Relaxed structures from a DFT study of the aqueous equilibrium [NbF5(OH)]⁻ ⇌ [NbOF5]²⁻ + H⁺

They can include metastable forms and fragments. Learned potentials proposed many of the starting structures.

A dissolved species (5 F, 1 H, 1 Nb and 1 O atoms, charge -1, singlet), relaxed in B3LYP-D4 in a continuum of water:
8
pbc="F F F"
Nb 0.224 -0.059 0.158
F 1.747 -0.525 1.289
F -0.417 0.969 1.663
F 1.068 -1.136 -1.207
F -0.622 -1.64 0.877
F 1.264 1.463 -0.421
O -1.24 0.372 -0.912
H -2.023 0.556 -1.447

A dissolved species (5 F, 1 H, 1 Nb and 1 O atoms, charge -1, singlet), relaxed in B3LYP-D4 in a continuum of water:
8
pbc="F F F"
Nb 0.086 0.261 -0.053
F -0.702 0.921 1.584
F -1.493 0.81 -1.022
F 1.753 -0.058 0.872
F 0.944 -0.163 -1.731
F 0.739 2.083 -0.312
O -0.523 -1.478 0.223
H -0.804 -2.377 0.439

A dissolved species with 12 outer waters (5 F, 25 H, 1 Nb and 13 O atoms, charge -1, singlet), relaxed in B3LYP-D4 in a continuum of water:
44
pbc="F F F"
Nb -2.298 0.218 -0.782
F -0.434 -0.432 -0.621
F -4.144 0.579 -1.158
F -2.768 -1.127 0.536
F -2.458 -1.23 -2.156
F -1.687 1.314 -2.273
O -2.071 1.56 0.419
H -1.792 2.459 0.905
O 0.508 -3.077 2.564
H -0.13 -2.354 2.771
H 0.423 -3.189 1.589
O -1.782 5.226 -0.746
H -1.422 6.126 -0.742
H -1.094 4.672 -1.195
O -1.35 3.691 1.473
H -0.37 3.587 1.385
H -1.579 4.357 0.775
O 0.905 -2.753 -4.59
H 0.248 -2.987 -3.888
H 1.225 -1.873 -4.341
O 3.19 -2.616 -0.304
H 3.742 -3.411 -0.26
H 3.185 -2.254 0.614
O 2.736 -1.562 2.201
H 3.352 -1.532 2.948
H 1.991 -2.162 2.473
O -1.137 -0.84 2.925
H -0.442 -0.266 2.534
H -1.789 -0.945 2.209
O 0.096 3.471 -1.721
H -0.451 2.69 -1.927
H 0.538 3.264 -0.868
O 0.461 -3.051 -0.252
H 0.139 -2.132 -0.327
H 1.44 -2.97 -0.359
O 1.226 3.071 0.835
H 1.277 2.129 1.145
H 2.056 3.493 1.103
O -0.919 -3.464 -2.647
H -0.389 -3.467 -1.818
H -1.512 -2.693 -2.532
O 0.98 0.484 1.569
H 0.595 0.142 0.739
H 1.703 -0.147 1.797

A dissolved species with 12 outer waters (5 F, 25 H, 1 Nb and 13 O atoms, charge -1, singlet), relaxed in B3LYP-D4 in a continuum of water:
44
pbc="F F F"
Nb -0.784 0.297 -0.131
F 0.895 -0.123 0.731
F -2.433 0.592 -1.13
F -1.711 -0.705 1.257
F -0.755 -1.415 -1.08
F 0.246 0.998 -1.618
O -1.042 1.924 0.725
H -1.75 2.656 0.872
O -3.419 3.176 -1.665
H -2.692 3.682 -2.115
H -3.095 2.257 -1.602
O 2.407 -2.421 -0.044
H 1.98 -1.612 0.288
H 2.996 -2.734 0.687
O 3.911 -3.538 1.967
H 4.779 -3.863 1.639
H 3.351 -4.344 2.069
O 1.12 3.8 0.867
H 0.754 4.586 1.3
H 0.419 3.121 0.95
O -2.867 3.692 0.934
H -2.503 4.586 1.036
H -3.168 3.631 -0.012
O 0.953 3.699 -1.913
H 0.79 2.738 -1.956
H 1.052 3.866 -0.947
O -1.443 4.627 -2.838
H -1.527 5.561 -2.595
H -0.561 4.344 -2.479
O 6.418 -4.375 1.027
H 6.839 -5.005 1.632
H 6.345 -4.859 0.189
O -5.712 3.244 -3.215
H -4.906 3.227 -2.646
H -6.42 3.547 -2.627
O 0.567 -4.487 0.206
H -0.241 -4.12 0.634
H 1.159 -3.71 0.063
O 2.16 -5.704 2.055
H 1.681 -5.771 2.895
H 1.509 -5.31 1.416
O -1.75 -3.501 1.417
H -1.797 -3.73 2.357
H -1.754 -2.524 1.397

A dissolved species (5 F, 1 Nb and 1 O atoms, charge -2, singlet), relaxed in B3LYP-D4 in a continuum of water:
7
pbc="F F F"
Nb 0.121 -0.016 0.11
F -1.159 -1.21 1.016
F 0.675 -1.522 -1.033
F 1.099 1.219 -1.072
F -1.417 0.204 -1.298
F -0.733 1.528 0.986
O 1.415 -0.204 1.29

A dissolved species with 12 outer waters (5 F, 24 H, 1 Nb and 13 O atoms, charge -2, singlet), relaxed in B3LYP-D4 in a continuum of water:
43
pbc="F F F"
Nb 1.473 -0.198 -1.206
F 0.35 -0.994 0.191
F 1.752 -2.01 -1.897
F 2.216 0.501 -2.858
F -0.381 -0.225 -2.268
F 0.794 1.623 -0.778
O 2.897 -0.035 -0.191
O -3.284 -1.866 0.633
H -2.96 -2.628 0.099
H -3.047 -1.062 0.112
O 2.327 0.692 2.517
H 2.894 0.141 3.077
H 2.542 0.419 1.6
O -2.568 0.436 -0.751
H -2.206 1.047 -0.075
H -1.792 0.208 -1.309
O -1.437 -1.79 -4.125
H -1.088 -1.141 -3.466
H -2.401 -1.73 -4.051
O -0.329 -3.79 -2.556
H 0.438 -3.275 -2.24
H -0.77 -3.174 -3.188
O 0.267 4.388 2.056
H -0.316 3.645 1.767
H 0.598 4.116 2.925
O -1.113 -1.891 2.336
H -0.464 -1.74 1.623
H -1.97 -1.879 1.841
O -2.289 -4.108 -0.666
H -2.966 -4.62 -1.134
H -1.564 -3.983 -1.331
O -0.377 0.654 3.2
H -0.706 -0.252 2.99
H 0.585 0.623 2.987
O 2.11 3.948 -0.01
H 1.649 3.179 -0.396
H 1.558 4.171 0.774
O -1.154 2.174 1.081
H -0.441 1.997 0.437
H -0.929 1.595 1.856
O 4.431 2.356 0.168
H 3.679 2.987 0.184
H 3.995 1.49 0.04

A dissolved species with 12 outer waters (5 F, 24 H, 1 Nb and 13 O atoms, charge -2, singlet), relaxed in B3LYP-D4 in a continuum of water:
43
pbc="F F F"
Nb -1.411 -0.317 -0.109
F -1.935 -2.189 0.164
F -0.814 -0.783 -1.927
F -1.277 1.591 -0.56
F -3.275 -0.162 -1.025
F -2.351 0.152 1.524
O 0.207 -0.447 0.612
O 2.459 1.845 -2.33
H 1.973 1.193 -2.887
H 2.569 1.408 -1.452
O -0.631 -2.238 4.29
H -0.695 -2.81 3.489
H -0.212 -1.407 3.967
O 0.223 3.369 -2.034
H 1.085 2.877 -2.097
H -0.338 2.797 -1.472
O 1.792 -2.642 1.262
H 2.274 -2.396 2.067
H 1.289 -1.831 1.02
O 0.579 5.873 -0.938
H 0.364 6.497 -1.646
H 0.445 4.981 -1.341
O -0.628 -3.824 1.997
H -1.189 -3.343 1.358
H 0.283 -3.543 1.752
O -0.627 2.555 -4.536
H -0.214 3.114 -5.212
H -0.362 2.958 -3.673
O 2.662 0.744 0.199
H 1.79 0.315 0.362
H 3.307 0.025 0.277
O 0.573 0.084 3.318
H 1.53 0.051 3.47
H 0.472 -0.058 2.35
O -4.99 -2.117 -1.629
H -5.723 -1.692 -2.098
H -4.37 -1.381 -1.414
O 1.286 -3.458 5.833
H 1.924 -3.832 5.207
H 0.602 -3.023 5.262
O 0.817 0.235 -3.919
H 0.244 -0.179 -3.244
H 0.294 1.006 -4.239
